Relaxed surfaces of As3Sn3Ti9C8Ta3 (Pm)

Miller indices refer to the conventional cell with roughly a = 5.4 Å, b = 3.1 Å, c = 21.1 Å, beta = 90.0°. A slab's termination, or an adsorbate's site, needn't be the most stable one. Unless it was free, the lattice is the bulk crystal's, which may come from another functional.

A (001) slab (3 As, 8 C, 3 Sn, 3 Ta and 9 Ti atoms), relaxed in r2SCAN with the first 14 atoms held:
26
Lattice="3.1654 0 0 0 5.4194 0 0 0 33.3303" pbc="T T F"
Ta 0 0.009 12.157
Ta 1.583 2.712 12.173
C 0 1.81 13.491
C 1.583 4.529 13.463
Ti 0 3.648 14.53
Ti 1.583 0.877 14.579
As 0 0.014 16.692
Sn 1.583 2.765 16.69
Ti 1.583 0.878 18.792
Ti 0 3.626 18.859
C 0 1.805 19.889
C 1.583 4.514 19.913
Ta 0 0.004 21.197
Ti 1.583 2.703 21.176
Sn 0 0.096 7.185
As 1.583 2.714 7.76
Ti 0 1.816 9.766
Ti 1.583 4.509 9.767
C 1.583 0.905 10.843
C 0 3.619 10.834
C 1.583 0.91 22.488
C 0 3.609 22.494
Ti 0 1.821 23.55
Ti 1.583 4.499 23.567
As 1.583 2.714 25.569
Sn 0 0.103 26.147

A (110) slab (12 As, 32 C, 12 Sn, 12 Ta and 36 Ti atoms), relaxed in r2SCAN with the first 52 atoms held:
104
Lattice="6.2761 0 0 0.0155 21.3279 0 0 0 28.6333" pbc="T T F"
Ti 6.236 2.101 12.031
C 3.12 5.793 12.042
C 6.259 5.801 12.042
C 6.27 15.474 12.045
Ti 6.251 19.216 12.032
Ti 3.131 2.168 12.05
C 3.145 15.482 12.053
Ti 3.166 19.168 12.063
As 1.481 8.883 12.917
As 1.493 12.392 12.922
Sn 1.589 -0.001 12.983
As 4.692 0.002 12.963
Ti 1.536 4.486 12.95
Ta 4.683 4.506 12.956
Sn 4.703 9.19 12.965
Sn 4.712 12.088 12.969
Ta 1.559 16.81 12.958
Ta 4.703 16.795 12.962
Ti 3.069 6.89 13.845
C 3.099 3.223 13.864
C 6.238 3.199 13.865
Ti 6.268 6.849 13.88
Ti 3.096 14.387 13.857
Ti 6.281 14.413 13.885
C 3.128 18.101 13.874
C 6.258 18.129 13.87
Ti 4.64 2.102 14.764
Ti 1.535 2.169 14.784
C 1.523 5.795 14.775
C 4.662 5.802 14.776
C 1.548 15.483 14.786
C 4.673 15.475 14.778
Ti 1.569 19.169 14.796
Ti 4.654 19.217 14.766
As 6.161 8.884 15.65
As 3.096 0.003 15.696
Sn 6.269 0 15.717
Ta 3.087 4.508 15.689
Ti 6.215 4.487 15.683
Sn 3.106 9.191 15.699
Sn 3.115 12.089 15.702
As 6.173 12.393 15.655
Ta 3.106 16.796 15.695
Ta 6.238 16.812 15.692
C 1.503 3.224 16.597
C 4.642 3.2 16.598
Ti 1.472 6.891 16.578
Ti 4.672 6.85 16.614
Ti 1.499 14.388 16.59
Ti 4.685 14.414 16.618
C 1.531 18.102 16.608
C 4.662 18.13 16.603
As 5.063 8.389 7.097
As 5.054 12.906 7.096
Sn 2.464 9.157 7.314
Sn 2.46 12.123 7.324
Ti 6.258 6.727 8.513
Ti 6.28 14.548 8.511
Ti 3.22 6.796 8.609
Ti 3.249 14.48 8.588
C 1.595 5.673 9.311
C 4.73 5.655 9.334
C 1.613 15.627 9.283
C 4.751 15.648 9.312
Sn 5.94 9.177 9.836
Sn 5.995 12.102 9.865
As 2.982 8.888 10.08
As 3.014 12.391 10.079
Ta 0.013 4.526 10.383
Ti 3.119 4.519 10.362
Ta 0.027 16.765 10.37
Ta 3.146 16.763 10.369
C 1.554 3.161 11.143
C 4.697 3.171 11.133
C 1.577 18.169 11.133
C 4.719 18.155 11.125
Ti 1.564 6.93 11.179
Ti 4.67 6.927 11.159
Ti 1.571 14.329 11.175
Ti 4.696 14.35 11.159
Ti 3.059 2.048 17.461
Ti 6.212 2.142 17.495
C 3.062 5.837 17.53
C 6.213 5.816 17.503
C 3.082 15.439 17.548
C 6.231 15.457 17.533
Ti 6.254 19.196 17.518
Ti 3.064 19.276 17.473
Ta 1.498 4.459 18.289
Ti 4.628 4.464 18.284
Ta 1.523 16.853 18.315
Ta 4.643 16.858 18.301
As 1.502 0.005 18.5
Sn 4.723 21.325 18.553
C 3.042 3.266 19.33
C 6.194 3.313 19.368
C 3.066 18.024 19.366
C 6.215 17.99 19.4
Ti 1.453 2.065 20.031
Ti 1.479 19.251 20.033
Ti 4.624 2.245 20.122
Ti 4.648 19.091 20.148
As 5.859 0 21.218
Sn 3.046 0.004 21.355

A (100) slab (6 As, 16 C, 6 Sn, 6 Ta and 18 Ti atoms), relaxed in r2SCAN with the first 22 atoms held:
52
Lattice="3.1654 0 0 0 21.3279 0 0 0 27.471" pbc="T T F"
C 0 3.199 11.917
Ti 0 6.915 11.947
Ti 0 14.479 11.938
C 0 18.129 11.907
As 1.583 8.935 12.748
As 1.583 12.444 12.737
Ta 1.583 4.516 12.82
Ti 1.583 16.841 12.803
Sn 1.583 0 12.869
C 0 5.844 13.733
C 0 15.532 13.713
Ti 0 19.157 13.729
Ti 0 2.158 13.754
C 1.583 3.225 14.636
Ti 1.583 6.939 14.602
Ti 1.583 14.436 14.577
C 1.583 18.103 14.616
Ta 0 4.53 15.536
Sn 0 12.135 15.543
Ta 0 16.818 15.524
As 0 21.323 15.538
Sn 0 9.237 15.551
Sn 1.583 0.017 7.201
Ti 0 2.124 8.477
Ti 0 19.238 8.465
C 1.583 3.297 9.167
C 1.583 18.075 9.168
As 0 0.011 10.014
Ta 0 4.465 10.229
Sn 0 9.252 10.249
Sn 0 12.136 10.21
Ta 0 16.899 10.234
Ti 1.583 2.062 11.007
C 1.583 5.834 10.997
C 1.583 15.556 11.004
Ti 1.583 19.291 11.007
Ti 1.583 2.077 16.397
C 1.583 5.819 16.432
C 1.583 15.538 16.419
Ti 1.583 19.254 16.387
C 0 3.098 17.333
C 0 18.22 17.299
Ti 0 6.904 17.365
Ti 0 14.482 17.352
Ta 1.583 4.464 18.086
Ti 1.583 16.916 18.053
As 1.583 8.748 18.59
As 1.583 12.644 18.614
C 0 15.774 19.141
C 0 5.582 19.188
Ti 1.583 6.663 19.896
Ti 1.583 14.75 19.869
